Relaxed point defects in GaGe2P (R3m)

Each is one defect in a periodic cell, named by the atoms that it adds and removes. Nearby atoms may have rearranged, and its site needn't be the most stable one. Unless it was free, the lattice is the bulk crystal's, which may come from another functional.

One Ga vacancy (Ga11Ge24P12, charge -1), loosely relaxed in r2SCAN:
47
Lattice="-7.8661 2.2708 -6.4408 -1.9665 -7.9477 -6.4408 -9.8327 1.1354 6.4408" pbc="T T T"
Ge -9.816 -5.67 -10.731
Ge -9.827 -3.473 -9.62
P -13.724 -3.395 -7.202
P -9.817 -3.427 -7.231
P -5.884 -3.399 -7.201
P -3.77 -6.912 -7.105
P -7.869 0.19 -7.11
Ga -3.961 -4.641 -6.472
Ga -9.744 -1.13 -6.499
Ga -5.999 -1.111 -6.476
Ga -11.775 -4.556 -6.423
Ga -15.737 -4.496 -6.435
Ga -7.866 -4.545 -6.43
Ga -13.734 -1.118 -6.438
Ge -15.697 -4.574 -3.963
Ge -3.911 -4.535 -3.998
Ge -9.835 -1.151 -4.01
Ge -17.709 -1.091 -3.963
Ge -13.776 -1.141 -3.959
Ge -5.886 -1.12 -4.002
Ge -11.821 2.275 -4.012
Ge -11.798 -4.57 -3.929
Ge -7.887 -4.557 -3.931
Ge -9.819 1.147 -3.235
Ge -5.951 1.172 -3.182
Ge -5.889 -5.679 -3.119
Ge -15.771 -2.294 -3.113
Ge -11.806 -2.281 -3.108
Ge -7.862 -2.265 -3.121
Ge -3.939 -2.271 -3.132
Ge -13.785 1.136 -3.111
Ge -13.776 -5.688 -3.009
Ge -9.864 -5.698 -2.987
P -11.789 -2.288 -0.752
P -7.837 -2.247 -0.763
P -3.887 -2.244 -0.773
P -9.818 1.146 -0.83
P -13.775 1.153 -0.755
P -5.915 1.156 -0.792
P -9.875 -5.704 -0.631
Ga -3.887 0.075 -0.06
Ga -9.797 -3.437 0.008
Ga -11.813 -0.008 -0.012
Ga -7.873 0.023 0.012
Ge -11.767 0.024 2.48
Ge -7.898 0.014 2.507
Ge -9.854 -1.139 3.427

One Ga vacancy (Ga11Ge24P12, charge -3), loosely relaxed in r2SCAN:
47
Lattice="-7.8661 2.2708 -6.4408 -1.9665 -7.9477 -6.4408 -9.8327 1.1354 6.4408" pbc="T T T"
Ge -9.839 -5.683 -10.821
Ge -9.794 -3.529 -9.587
P -3.824 -6.917 -7.151
P -13.735 -3.413 -7.208
P -9.832 -3.419 -7.211
P -5.879 -3.397 -7.217
P -7.901 0.145 -7.151
Ga -3.958 -4.651 -6.457
Ga -15.774 -4.473 -6.456
Ga -9.765 -1.127 -6.464
Ga -6.005 -1.104 -6.459
Ga -11.781 -4.56 -6.399
Ga -7.851 -4.535 -6.44
Ga -13.752 -1.127 -6.434
Ge -15.735 -4.556 -3.984
Ge -3.876 -4.559 -3.98
Ge -7.849 -4.531 -3.977
Ge -17.712 -1.129 -3.985
Ge -13.752 -1.126 -3.961
Ge -9.833 -1.105 -3.98
Ge -5.883 -1.081 -3.98
Ge -11.774 2.256 -3.98
Ge -11.799 -4.571 -3.931
Ge -5.862 -5.672 -3.13
Ge -15.732 -2.271 -3.131
Ge -11.773 -2.276 -3.107
Ge -3.935 -2.274 -3.128
Ge -7.843 -2.24 -3.131
Ge -13.759 1.162 -3.109
Ge -9.731 1.196 -3.144
Ge -5.987 1.226 -3.146
Ge -13.79 -5.668 -3.035
Ge -9.791 -5.654 -3.042
P -11.801 -2.306 -0.753
P -3.921 -2.264 -0.768
P -7.857 -2.245 -0.768
P -9.865 1.117 -0.768
P -5.912 1.139 -0.77
P -13.796 1.151 -0.755
P -9.91 -5.723 -0.724
Ga -9.795 -3.479 -0.016
Ga -11.84 -0.023 0.028
Ga -7.876 0.022 0.038
Ga -3.892 0.055 -0.023
Ge -11.786 0.009 2.493
Ge -7.894 0.016 2.507
Ge -9.839 -1.159 3.405

One Ga vacancy (Ga11Ge24P12, charge -2, atomic moments summing to 0.6 μB), loosely relaxed in r2SCAN:
47
Lattice="-7.8661 2.2708 -6.4408 -1.9665 -7.9477 -6.4408 -9.8327 1.1354 6.4408" pbc="T T T"
Ge -9.827 -5.673 -10.721
Ge -9.81 -3.469 -9.613
P -13.727 -3.403 -7.207
P -9.828 -3.437 -7.228
P -5.885 -3.402 -7.212
P -3.82 -6.911 -7.118
P -7.889 0.147 -7.119
Ga -3.963 -4.638 -6.463
Ga -9.762 -1.143 -6.483
Ga -5.994 -1.117 -6.468
Ga -11.779 -4.561 -6.411
Ga -15.745 -4.488 -6.445
Ga -7.86 -4.541 -6.433
Ga -13.743 -1.122 -6.436
Ge -15.703 -4.563 -3.977
Ge -3.903 -4.536 -3.993
Ge -17.703 -1.101 -3.976
Ge -13.764 -1.133 -3.961
Ge -9.837 -1.143 -4
Ge -5.88 -1.112 -3.997
Ge -11.809 2.27 -4
Ge -11.795 -4.574 -3.928
Ge -7.873 -4.548 -3.949
Ge -9.794 1.158 -3.206
Ge -5.942 1.186 -3.176
Ge -5.873 -5.672 -3.125
Ge -15.748 -2.281 -3.124
Ge -11.79 -2.28 -3.108
Ge -7.847 -2.252 -3.129
Ge -3.925 -2.265 -3.129
Ge -13.774 1.151 -3.113
Ge -13.773 -5.676 -3.018
Ge -9.827 -5.676 -3.005
P -11.798 -2.297 -0.753
P -3.905 -2.255 -0.77
P -7.843 -2.243 -0.77
P -13.785 1.148 -0.758
P -9.84 1.134 -0.811
P -5.931 1.153 -0.792
P -9.882 -5.706 -0.662
Ga -9.791 -3.444 -0.003
Ga -11.822 -0.014 0.004
Ga -7.879 0.023 0.024
Ga -3.912 0.065 -0.044
Ge -11.769 0.021 2.485
Ge -7.9 0.018 2.508
Ge -9.841 -1.142 3.423

One Ge vacancy (Ga12Ge23P12, charge -2), loosely relaxed in r2SCAN:
47
Lattice="-7.8661 2.2708 -6.4408 -1.9665 -7.9477 -6.4408 -9.8327 1.1354 6.4408" pbc="T T T"
Ge -9.974 -3.645 -9.586
P -3.972 -6.787 -7.242
P -13.792 -3.427 -7.231
P -9.886 -3.435 -7.225
P -5.927 -3.429 -7.198
P -7.858 -0.058 -7.243
Ga -11.829 -4.626 -6.417
Ga -7.938 -4.585 -6.427
Ga -15.769 -4.549 -6.447
Ga -3.936 -4.531 -6.412
Ga -13.79 -1.156 -6.444
Ga -9.835 -1.164 -6.359
Ga -5.886 -1.152 -6.41
Ga -7.982 2.197 -6.41
Ge -15.881 -4.561 -3.983
Ge -7.93 -4.58 -3.952
Ge -11.805 -4.404 -3.961
Ge -17.785 -1.263 -3.983
Ge -13.738 -1.121 -3.97
Ge -3.953 -4.522 -3.948
Ge -5.886 -1.172 -3.945
Ge -9.683 -0.678 -3.904
Ge -8.502 1.895 -3.946
Ge -11.323 2.167 -3.903
Ge -5.933 -5.734 -3.174
Ge -7.929 -2.274 -3.171
Ge -9.923 -5.732 -3.125
Ge -13.824 -5.593 -3.137
Ge -15.756 -2.29 -3.112
Ge -3.883 -2.25 -3.089
Ge -11.669 -2.095 -3.11
Ge -6.173 1.124 -3.145
Ge -13.543 1.157 -3.11
P -9.821 1.138 -0.884
P -7.891 -2.291 -0.787
P -3.946 -2.28 -0.756
P -11.795 -2.223 -0.755
P -13.723 1.115 -0.756
P -5.949 1.102 -0.784
P -9.92 -5.728 -0.747
Ga -9.857 -3.436 -0.005
Ga -7.951 0.011 0.025
Ga -3.959 0.01 0.084
Ga -11.702 0.056 0.063
Ge -7.747 -0.079 2.481
Ge -11.728 0.038 2.514
Ge -9.785 -1.235 3.303

One Ge vacancy (Ga12Ge23P12, charge -4), loosely relaxed in r2SCAN:
47
Lattice="-7.8661 2.2708 -6.4408 -1.9665 -7.9477 -6.4408 -9.8327 1.1354 6.4408" pbc="T T T"
Ge -9.827 -5.647 -10.397
Ge -9.808 -3.353 -9.552
P -3.918 -6.809 -7.233
P -13.769 -3.399 -7.216
P -9.838 -3.393 -7.209
P -5.906 -3.391 -7.228
P -7.876 0.041 -7.235
Ga -15.811 -4.472 -6.432
Ga -13.795 -1.13 -6.407
Ga -9.828 -1.118 -6.422
Ga -11.813 -4.543 -6.294
Ga -7.859 -4.513 -6.299
Ge -15.663 -4.534 -3.97
Ge -3.964 -4.545 -3.965
Ge -9.836 -1.149 -3.955
Ge -5.942 -1.123 -3.967
Ge -17.683 -1.043 -3.971
Ge -11.828 2.315 -3.953
Ge -13.712 -1.075 -3.941
Ge -11.292 -4.862 -3.83
Ge -8.266 -4.754 -3.842
Ge -13.607 -5.605 -3.174
Ge -6.006 -5.589 -3.153
Ge -11.785 -2.439 -3.21
Ge -7.868 -2.373 -3.158
Ge -15.712 -2.232 -3.159
Ge -13.923 1.278 -3.21
Ge -3.933 -2.244 -3.147
Ge -9.849 1.146 -3.129
Ge -5.862 1.168 -3.116
P -9.846 -5.658 -0.908
P -11.793 -2.278 -0.814
P -3.947 -2.251 -0.781
P -7.878 -2.247 -0.779
P -9.851 1.139 -0.788
P -13.792 1.182 -0.813
P -5.912 1.162 -0.773
Ga -11.727 -6.749 0.022
Ga -9.832 -3.471 0.008
Ga -13.758 -3.394 0.002
Ga -15.739 0.03 0
Ga -11.83 0.007 -0.022
Ga -3.937 0.037 0.02
Ga -7.886 0.015 0.145
Ge -11.797 0.029 2.457
Ge -7.91 0.633 2.604
Ge -9.717 -0.998 3.263

One Ge vacancy (Ga12Ge23P12, charge -1, atomic moments summing to 0.6 μB), loosely relaxed in r2SCAN:
47
Lattice="-7.8661 2.2708 -6.4408 -1.9665 -7.9477 -6.4408 -9.8327 1.1354 6.4408" pbc="T T T"
Ge -9.978 -3.622 -9.575
P -3.964 -6.792 -7.226
P -13.797 -3.413 -7.23
P -9.879 -3.427 -7.211
P -5.929 -3.429 -7.203
P -7.86 -0.046 -7.229
Ga -15.767 -4.55 -6.448
Ga -11.84 -4.603 -6.442
Ga -7.931 -4.583 -6.424
Ga -3.946 -4.533 -6.418
Ga -5.896 -1.158 -6.417
Ga -9.833 -1.148 -6.353
Ga -7.963 2.208 -6.414
Ge -15.879 -4.558 -3.983
Ge -7.934 -4.584 -3.957
Ge -3.959 -4.521 -3.952
Ge -11.814 -4.427 -3.959
Ge -17.783 -1.265 -3.981
Ge -5.89 -1.179 -3.95
Ge -13.736 -1.119 -3.976
Ge -9.67 -0.671 -3.859
Ge -8.446 1.922 -3.921
Ge -11.311 2.175 -3.853
Ge -5.941 -5.727 -3.169
Ge -7.928 -2.287 -3.17
Ge -9.929 -5.737 -3.125
Ge -13.839 -5.604 -3.136
Ge -15.755 -2.29 -3.113
Ge -3.885 -2.249 -3.109
Ge -11.673 -2.101 -3.128
Ge -6.149 1.107 -3.134
Ge -13.555 1.159 -3.131
P -9.847 1.127 -0.871
P -7.883 -2.3 -0.79
P -3.923 -2.268 -0.756
P -11.8 -2.246 -0.768
P -13.746 1.12 -0.77
P -5.936 1.101 -0.769
P -9.908 -5.721 -0.749
Ga -9.856 -3.434 -0.005
Ga -5.91 -3.416 -0.004
Ga -11.753 0.026 0.027
Ga -7.937 -0.009 -0.004
Ga -3.939 -0.002 0.09
Ge -7.775 -0.077 2.479
Ge -11.721 0.042 2.503
Ge -9.805 -1.243 3.303

One Ge vacancy (Ga12Ge23P12, charge -3, atomic moments summing to 0.6 μB), relaxed in r2SCAN:
47
Lattice="-7.8661 2.2708 -6.4408 -1.9665 -7.9477 -6.4408 -9.8327 1.1354 6.4408" pbc="T T T"
Ge -9.815 -5.644 -10.385
Ge -9.827 -3.338 -9.568
P -3.898 -6.808 -7.215
P -13.776 -3.402 -7.216
P -9.86 -3.387 -7.227
P -5.923 -3.396 -7.218
P -7.867 0.063 -7.214
Ga -19.57 -4.464 -6.403
Ga -15.805 -4.48 -6.418
Ga -7.9 -4.539 -6.398
Ga -13.804 -1.132 -6.415
Ga -9.821 -1.117 -6.419
Ga -11.82 -4.534 -6.297
Ge -15.637 -4.551 -3.964
Ge -3.988 -4.531 -3.977
Ge -5.941 -1.156 -3.977
Ge -9.861 -1.133 -3.952
Ge -17.682 -1.009 -3.963
Ge -11.832 2.285 -3.95
Ge -8.222 -4.726 -3.93
Ge -13.74 -1.093 -3.944
Ge -11.281 -4.804 -3.85
Ge -11.812 -2.419 -3.204
Ge -15.739 -2.248 -3.152
Ge -13.92 1.238 -3.202
Ge -13.585 -5.609 -3.148
Ge -6.033 -5.63 -3.142
Ge -7.919 -2.374 -3.142
Ge -3.932 -2.246 -3.128
Ge -5.857 1.139 -3.129
Ge -9.841 1.155 -3.116
P -9.818 -5.646 -0.875
P -11.792 -2.273 -0.81
P -7.89 -2.249 -0.776
P -3.939 -2.249 -0.769
P -9.85 1.15 -0.779
P -5.914 1.137 -0.788
P -13.782 1.178 -0.809
Ga -9.836 -3.467 0.023
Ga -13.763 -3.388 -0.009
Ga -15.736 0.028 -0.009
Ga -11.826 0.006 -0.017
Ga -3.93 0.038 0.024
Ga -7.888 0.013 0.138
Ge -11.771 0.038 2.466
Ge -7.852 0.619 2.585
Ge -9.702 -0.974 3.295

One P vacancy (Ga12Ge24P11, charge +1), loosely relaxed in r2SCAN:
47
Lattice="-7.8661 2.2708 -6.4408 -1.9665 -7.9477 -6.4408 -9.8327 1.1354 6.4408" pbc="T T T"
Ge -9.8 -5.652 -10.506
Ge -9.866 -3.415 -9.59
P -3.941 -6.814 -7.28
P -7.867 0 -7.284
P -13.711 -3.401 -7.216
P -9.824 -3.403 -7.229
P -5.94 -3.425 -7.197
Ga -3.96 -4.56 -6.454
Ga -9.847 -1.129 -6.454
Ga -11.725 -4.583 -6.39
Ga -7.919 -4.569 -6.364
Ga -13.776 -1.132 -6.413
Ga -5.925 -1.146 -6.45
Ga -15.448 -4.723 -6.348
Ge -3.964 -4.543 -3.997
Ge -17.722 -1.175 -3.979
Ge -5.911 -1.155 -3.996
Ge -13.772 -1.124 -3.963
Ge -9.83 -1.135 -4.001
Ge -11.801 2.284 -3.998
Ge -11.687 -4.611 -3.909
Ge -15.778 -4.534 -3.945
Ge -8.01 -4.61 -3.839
Ge -13.746 -5.661 -3.188
Ge -11.798 -2.289 -3.182
Ge -3.929 -2.269 -3.162
Ge -13.784 1.166 -3.171
Ge -9.814 1.151 -3.205
Ge -5.935 -5.668 -3.133
Ge -15.737 -2.263 -3.117
Ge -7.875 -2.286 -3.134
Ge -5.933 1.117 -3.147
Ge -9.917 -5.675 -2.545
P -11.847 -2.264 -0.837
P -3.946 -2.276 -0.808
P -7.845 -2.235 -0.778
P -13.769 1.081 -0.827
P -9.812 1.145 -0.822
P -5.902 1.139 -0.786
Ga -11.774 -6.789 -0.141
Ga -9.854 -3.194 0.019
Ga -11.781 -0.008 -0.027
Ga -3.943 -0.015 -0.012
Ga -7.87 0.073 0.065
Ge -11.793 0.003 2.427
Ge -7.875 0.159 2.557
Ge -9.809 -1.122 3.248

One P vacancy (Ga12Ge24P11, charge -1), loosely relaxed in r2SCAN:
47
Lattice="-7.8661 2.2708 -6.4408 -1.9665 -7.9477 -6.4408 -9.8327 1.1354 6.4408" pbc="T T T"
Ge -9.744 -5.623 -10.493
Ge -9.874 -3.346 -9.633
P -3.948 -6.812 -7.276
P -9.836 -3.396 -7.263
P -5.942 -3.428 -7.257
P -7.875 -0.007 -7.275
P -13.727 -3.442 -7.231
Ga -15.78 -4.547 -6.597
Ga -7.914 -4.567 -6.454
Ga -9.843 -1.136 -6.47
Ga -11.74 -4.56 -6.352
Ge -15.669 -4.587 -4.08
Ge -17.711 -1.049 -4.077
Ge -4.028 -4.538 -4.034
Ge -13.812 -1.161 -4.016
Ge -5.946 -1.22 -4.037
Ge -9.85 -1.107 -4.003
Ge -11.787 2.238 -4.003
Ge -8.282 -4.79 -3.912
Ge -11.297 -4.672 -3.782
Ge -6.051 -5.7 -3.153
Ge -13.607 -5.632 -3.197
Ge -7.961 -2.398 -3.156
Ge -15.814 -2.313 -3.2
Ge -11.831 -2.312 -3.209
Ge -3.937 -2.272 -3.163
Ge -13.824 1.13 -3.211
Ge -5.87 1.071 -3.196
Ge -9.766 1.174 -3.18
Ge -9.863 -5.689 -1.248
P -3.95 -2.278 -0.811
P -11.822 -2.238 -0.841
P -7.874 -2.223 -0.793
P -13.75 1.104 -0.841
P -5.896 1.132 -0.826
P -9.804 1.152 -0.8
Ga -9.862 -3.442 -0.154
Ga -11.785 -6.8 -0.12
Ga -13.777 -3.401 -0.063
Ga -15.735 -0.006 -0.065
Ga -5.948 -3.436 -0.036
Ga -11.799 0.002 -0.049
Ga -3.941 -0.005 -0.029
Ga -7.851 0.059 0.085
Ge -11.751 0.029 2.413
Ge -7.723 0.518 2.655
Ge -9.713 -1.008 3.247

One P vacancy (Ga12Ge24P11, charge -3), loosely relaxed in r2SCAN:
47
Lattice="-7.8661 2.2708 -6.4408 -1.9665 -7.9477 -6.4408 -9.8327 1.1354 6.4408" pbc="T T T"
Ge -9.818 -5.664 -10.394
Ge -9.792 -3.38 -9.552
P -5.934 -3.424 -7.272
P -3.836 -6.835 -7.204
P -13.896 -3.449 -7.21
P -9.868 -3.368 -7.199
P -7.834 0.098 -7.206
Ga -16.264 -4.513 -6.7
Ga -3.966 -4.552 -6.469
Ga -5.924 -1.155 -6.468
Ga -7.898 -4.556 -6.447
Ga -11.863 -4.529 -6.374
Ga -19.197 -4.263 -6.419
Ga -9.79 -1.083 -6.418
Ge -15.733 -4.54 -4.117
Ge -17.702 -1.136 -4.121
Ge -7.878 -4.544 -3.992
Ge -3.912 -4.543 -3.986
Ge -13.769 -1.137 -4.014
Ge -5.889 -1.109 -3.985
Ge -11.65 -4.598 -3.881
Ge -9.824 -1.119 -3.95
Ge -11.781 2.271 -3.948
Ge -15.747 -2.275 -3.192
Ge -5.883 -5.653 -3.119
Ge -13.735 -5.635 -3.132
Ge -11.81 -2.271 -3.134
Ge -7.834 -2.263 -3.119
Ge -3.913 -2.257 -3.133
Ge -13.771 1.128 -3.135
Ge -9.804 1.151 -3.073
Ge -5.86 1.165 -3.11
Ge -9.644 -5.56 -2.62
P -7.969 -2.364 -0.769
P -11.84 -2.267 -0.781
P -3.939 -2.272 -0.774
P -13.782 1.102 -0.782
P -5.887 1.091 -0.755
P -9.85 1.122 -0.723
Ga -10.09 -3.897 -0.264
Ga -5.954 -3.436 -0.029
Ga -11.837 -0.02 0.017
Ga -3.872 0.013 0.025
Ga -7.884 -0.061 0.071
Ge -11.772 0.018 2.475
Ge -7.838 0.166 2.566
Ge -9.78 -1.127 3.307

One P vacancy (Ga12Ge24P11, charge -2, atomic moments summing to 0.6 μB), loosely relaxed in r2SCAN:
47
Lattice="-7.8661 2.2708 -6.4408 -1.9665 -7.9477 -6.4408 -9.8327 1.1354 6.4408" pbc="T T T"
Ge -9.789 -5.648 -10.516
Ge -9.831 -3.378 -9.633
P -3.982 -6.828 -7.291
P -9.831 -3.433 -7.256
P -5.927 -3.417 -7.261
P -7.908 -0.022 -7.288
P -13.708 -3.444 -7.231
Ga -15.767 -4.536 -6.595
Ga -9.848 -1.164 -6.462
Ga -7.885 -4.557 -6.401
Ga -11.746 -4.574 -6.339
Ge -15.691 -4.561 -4.077
Ge -17.696 -1.079 -4.07
Ge -3.978 -4.552 -4.032
Ge -5.933 -1.172 -4.034
Ge -13.767 -1.136 -4.013
Ge -9.86 -1.144 -3.993
Ge -11.822 2.253 -3.996
Ge -8.176 -4.729 -3.864
Ge -11.319 -4.765 -3.776
Ge -5.979 -5.672 -3.159
Ge -13.637 -5.622 -3.22
Ge -11.829 -2.376 -3.221
Ge -15.762 -2.285 -3.203
Ge -7.905 -2.348 -3.161
Ge -3.935 -2.272 -3.18
Ge -5.88 1.12 -3.199
Ge -13.873 1.164 -3.226
Ge -9.805 1.154 -3.2
Ge -9.854 -5.68 -1.206
P -13.757 1.116 -0.852
P -3.946 -2.279 -0.819
P -11.814 -2.25 -0.848
P -7.867 -2.208 -0.793
P -9.82 1.144 -0.815
P -5.924 1.148 -0.822
Ga -13.77 -3.415 -0.064
Ga -9.845 -3.433 -0.146
Ga -15.746 0.011 -0.065
Ga -5.938 -3.432 -0.031
Ga -11.814 -0.006 -0.046
Ga -3.968 0.001 -0.025
Ga -7.868 0.058 0.095
Ge -11.772 0.021 2.424
Ge -7.816 0.534 2.652
Ge -9.722 -1.036 3.225
Ga -9.834 1.144 6.286

One interstitial Ga atom (Ga13Ge24P12, charge +1), relaxed in r2SCAN:
49
Lattice="-7.8661 2.2708 -6.4408 -1.9665 -7.9477 -6.4408 -9.8327 1.1354 6.4408" pbc="T T T"
Ge -9.817 -5.669 -10.459
Ge -9.826 -3.394 -9.637
P -3.935 -6.796 -7.257
P -9.863 -3.513 -7.294
P -5.913 -3.419 -7.263
P -7.85 -0.018 -7.258
P -13.752 -3.415 -7.243
Ga -15.688 -4.554 -6.458
Ga -7.859 -4.539 -6.475
Ga -9.843 -1.323 -6.488
Ga -11.829 -4.552 -6.423
Ga -13.797 -1.156 -6.439
Ga -9.823 1.147 -5.651
Ge -15.721 -4.533 -4.01
Ge -11.786 -4.523 -3.982
Ge -7.844 -4.527 -4.034
Ge -3.934 -4.527 -4.002
Ge -9.83 -1.167 -3.96
Ge -17.685 -1.128 -4.009
Ge -13.767 -1.136 -3.992
Ge -5.888 -1.146 -4.003
Ge -11.826 2.291 -3.96
Ge -13.756 -5.668 -3.163
Ge -9.794 -5.652 -3.198
Ge -15.727 -2.268 -3.161
Ge -5.888 1.132 -3.198
Ge -5.885 -5.651 -3.145
Ge -11.81 -2.266 -3.125
Ge -7.839 -2.269 -3.144
Ge -3.933 -2.272 -3.13
Ge -13.769 1.126 -3.127
Ge -9.832 1.136 -2.997
P -9.707 -5.608 -0.863
P -6.008 1.161 -0.855
P -11.807 -2.277 -0.787
P -7.865 -2.261 -0.801
P -3.974 -2.297 -0.796
P -13.773 1.127 -0.787
P -9.878 1.107 -0.668
Ga -11.618 -6.714 -0.098
Ga -4.103 0.082 -0.05
Ga -13.776 -3.392 -0.013
Ga -9.82 -3.368 -0.015
Ga -15.721 -0.021 -0.014
Ga -11.852 -0.032 0.032
Ga -7.89 -0.024 0.018
Ge -11.809 -0.005 2.469
Ge -7.846 0.007 2.458
Ge -9.82 -1.129 3.277

One interstitial Ga atom (Ga13Ge24P12, charge +3), relaxed in r2SCAN:
49
Lattice="-7.8661 2.2708 -6.4408 -1.9665 -7.9477 -6.4408 -9.8327 1.1354 6.4408" pbc="T T T"
Ge -9.804 -5.665 -10.433
Ge -9.82 -3.429 -9.52
P -3.925 -6.829 -7.195
P -13.773 -3.507 -7.185
P -9.83 -3.423 -7.183
P -5.9 -3.414 -7.243
P -7.871 0.001 -7.192
Ga -3.971 -4.554 -6.472
Ga -7.85 -4.539 -6.477
Ga -9.838 -1.152 -6.466
Ga -5.92 -1.172 -6.47
Ga -15.77 -4.585 -6.417
Ga -11.778 -4.565 -6.396
Ga -19.65 -4.541 -6.441
Ga -13.828 -1.181 -6.371
Ge -15.746 -4.571 -3.971
Ge -7.932 -4.579 -3.996
Ge -11.804 -4.515 -3.954
Ge -3.882 -4.534 -3.982
Ge -17.738 -1.133 -3.975
Ge -5.866 -1.093 -3.982
Ge -9.933 -1.048 -4.021
Ge -11.769 2.141 -4.021
Ge -13.777 -1.136 -3.899
Ge -15.785 -2.297 -3.165
Ge -3.686 -2.132 -3.244
Ge -5.96 -5.83 -3.124
Ge -9.88 -5.703 -3.106
Ge -13.763 -5.601 -3.091
Ge -11.8 -2.275 -3.095
Ge -8.026 -2.242 -3.131
Ge -13.768 1.142 -3.09
Ge -9.763 1.173 -3.103
Ge -5.907 1.158 -3.075
Ga -5.802 -3.348 -2.521
P -3.892 -2.253 -0.854
P -9.829 -5.68 -0.767
P -9.812 1.141 -0.782
P -11.827 -2.264 -0.748
P -7.95 -2.24 -0.748
P -13.77 1.107 -0.744
P -5.909 1.136 -0.739
Ga -9.889 -3.422 0.018
Ga -11.772 0.012 -0.025
Ga -7.872 0.018 0.046
Ga -3.942 -0.004 -0.025
Ge -11.57 0.132 2.405
Ge -7.848 -0.02 2.49
Ge -9.767 -1.173 3.353

One interstitial Ga atom (Ga13Ge24P12, charge -1), loosely relaxed in r2SCAN:
49
Lattice="-7.8661 2.2708 -6.4408 -1.9665 -7.9477 -6.4408 -9.8327 1.1354 6.4408" pbc="T T T"
Ge -9.766 -5.637 -10.449
Ge -9.801 -3.368 -9.552
P -4.039 -6.966 -7.254
P -8.074 -0.014 -7.252
P -13.833 -3.456 -7.197
P -5.995 -3.458 -7.203
P -9.906 -3.416 -7.194
Ga -4.016 -4.766 -6.427
Ga -15.813 -4.591 -6.434
Ga -7.969 -4.598 -6.413
Ga -11.83 -4.516 -6.403
Ga -9.943 -1.185 -6.369
Ga -6.16 -1.079 -6.427
Ga -7.917 2.245 -6.436
Ga -13.904 -1.222 -6.35
Ge -15.719 -4.528 -3.997
Ge -11.771 -4.508 -3.968
Ge -7.864 -4.543 -3.98
Ge -17.681 -1.126 -3.991
Ge -3.923 -4.52 -3.93
Ge -13.788 -1.149 -3.932
Ge -9.788 -1.115 -3.938
Ge -5.881 -1.129 -3.931
Ge -11.762 2.294 -3.941
Ge -13.742 -5.668 -3.169
Ge -9.811 -5.665 -3.128
Ge -5.887 -5.649 -3.105
Ge -15.736 -2.271 -3.117
Ge -7.831 -2.278 -3.106
Ge -11.773 -2.228 -3.112
Ge -13.723 1.138 -3.117
Ge -9.749 1.185 -3.148
Ge -5.851 1.15 -3.115
Ge -3.835 -2.208 -2.942
P -9.914 -5.729 -0.778
P -11.872 -2.326 -0.769
P -7.931 -2.317 -0.754
P -13.839 1.078 -0.776
P -5.935 1.077 -0.758
P -9.705 1.195 -0.803
P -4.082 -2.358 -0.613
Ga -11.612 0.092 -0.176
Ga -9.902 -3.459 0.016
Ga -7.847 -0.048 0.039
Ga -4.02 -0.068 0.066
Ga -13.744 -1.107 0.797
Ge -11.742 0.037 2.343
Ge -7.828 0.008 2.472
Ge -9.821 -1.112 3.272

One interstitial Ga atom (Ga13Ge24P12, charge -3), relaxed in r2SCAN:
49
Lattice="-7.8661 2.2708 -6.4408 -1.9665 -7.9477 -6.4408 -9.8327 1.1354 6.4408" pbc="T T T"
Ge -9.723 -5.614 -10.483
Ge -9.813 -3.346 -9.572
P -4.069 -7.046 -7.282
P -8.118 -0.005 -7.274
P -13.831 -3.474 -7.198
P -9.851 -3.366 -7.198
P -5.962 -3.446 -7.189
Ga -3.991 -4.828 -6.507
Ga -6.163 -1.049 -6.496
Ga -15.785 -4.604 -6.416
Ga -7.912 -4.566 -6.404
Ga -11.79 -4.458 -6.407
Ga -13.942 -1.238 -6.362
Ga -9.951 -1.138 -6.348
Ge -15.704 -4.527 -3.977
Ge -11.774 -4.489 -3.96
Ge -7.86 -4.53 -3.959
Ge -3.938 -4.51 -3.991
Ge -5.872 -1.155 -3.985
Ge -17.675 -1.118 -3.975
Ge -13.804 -1.154 -3.93
Ge -9.787 -1.087 -3.91
Ge -11.738 2.293 -3.919
Ge -13.719 -5.683 -3.199
Ge -9.686 1.228 -3.165
Ge -9.808 -5.661 -3.128
Ge -5.871 -5.637 -3.113
Ge -15.732 -2.268 -3.09
Ge -7.82 -2.253 -3.109
Ge -11.779 -2.211 -3.065
Ge -13.702 1.127 -3.062
Ge -5.838 1.125 -3.132
Ge -3.814 -2.203 -2.961
P -9.891 -5.713 -0.767
P -7.955 -2.293 -0.754
P -5.881 1.099 -0.758
P -9.586 1.284 -0.819
P -11.886 -2.264 -0.704
P -13.79 1.046 -0.702
P -4.126 -2.388 -0.6
Ga -11.457 0.182 -0.255
Ga -9.907 -3.426 0.026
Ga -7.798 -0.028 0.036
Ga -0.05 -0.027 -0.041
Ga -4.004 -0.108 0.086
Ga -13.61 -1.058 0.747
Ge -11.687 0.059 2.27
Ge -7.807 -0.003 2.484
Ge -9.81 -1.092 3.25
